Relaxed surfaces of S2SnSe2Sb (P-3m1)

Miller indices refer to the conventional cell with roughly a = 3.8 Å, c = 24.1 Å. A slab's termination, or an adsorbate's site, needn't be the most stable one. Unless it was free, the lattice is the bulk crystal's, which may come from another functional.

A (0001) slab with H2O added as an adsorbate (2 H, 1 O, 12 S, 6 Sb, 12 Se and 6 Sn atoms), relaxed in r2SCAN+rVV10 with the first 27 atoms held:
39
Lattice="0 6.5048 0 -5.6333 3.2524 0 0 0 35.8044" pbc="T T F"
Se -3.756 2.168 5.893
Se 0 2.168 5.893
Se -1.878 5.421 5.893
Sb 0 0 7.574
Sb -1.878 3.252 7.574
Sb -3.756 6.505 7.574
S -1.878 1.084 9.103
S -3.756 4.337 9.103
S 0 4.337 9.103
Se -3.756 2.168 12.162
Se 0 2.168 12.162
Se -1.878 5.421 12.162
Sn 0 0 13.757
Sn -1.878 3.252 13.757
Sn -3.756 6.505 13.757
S -1.878 1.084 15.196
S -3.756 4.337 15.196
S 0 4.337 15.196
S -3.756 2.168 18.108
S 0 2.168 18.108
S -1.878 5.421 18.108
Sn 0 0 19.548
Sn -1.878 3.252 19.548
Sn -3.756 6.505 19.548
Se -1.878 1.084 21.142
Se -3.756 4.337 21.142
Se 0 4.337 21.142
S -2.059 5.375 24.245
S -3.649 8.546 24.243
S -5.589 5.599 24.252
Sb -1.899 3.247 25.764
Sb -3.754 6.509 25.764
Sb -0.014 6.51 25.759
Se -3.799 4.39 27.441
Se -1.916 7.536 27.448
Se -5.589 7.589 27.438
H -5.496 9.148 29.778
O -0.145 0.17 30.267
H -4.97 3.755 30.668

A (0001) slab (12 S, 6 Sb, 12 Se and 6 Sn atoms), relaxed in r2SCAN+rVV10 with the first 27 atoms held:
36
Lattice="0 6.5048 0 -5.6333 3.2524 0 0 0 35.8044" pbc="T T F"
Se -3.756 2.168 5.893
Se 0 2.168 5.893
Se -1.878 5.421 5.893
Sb 0 0 7.574
Sb -1.878 3.252 7.574
Sb -3.756 6.505 7.574
S -1.878 1.084 9.103
S -3.756 4.337 9.103
S 0 4.337 9.103
Se -3.756 2.168 12.162
Se 0 2.168 12.162
Se -1.878 5.421 12.162
Sn 0 0 13.757
Sn -1.878 3.252 13.757
Sn -3.756 6.505 13.757
S -1.878 1.084 15.196
S -3.756 4.337 15.196
S 0 4.337 15.196
S -3.756 2.168 18.108
S 0 2.168 18.108
S -1.878 5.421 18.108
Sn 0 0 19.548
Sn -1.878 3.252 19.548
Sn -3.756 6.505 19.548
Se -1.878 1.084 21.142
Se -3.756 4.337 21.142
Se 0 4.337 21.142
S -2.051 5.373 24.24
S -5.578 5.609 24.241
S -3.61 8.545 24.24
Sb -5.624 3.257 25.741
Sb -1.868 3.257 25.758
Sb -3.746 6.509 25.759
Se -3.787 4.384 27.432
Se -1.886 7.536 27.432
Se -5.566 7.606 27.432
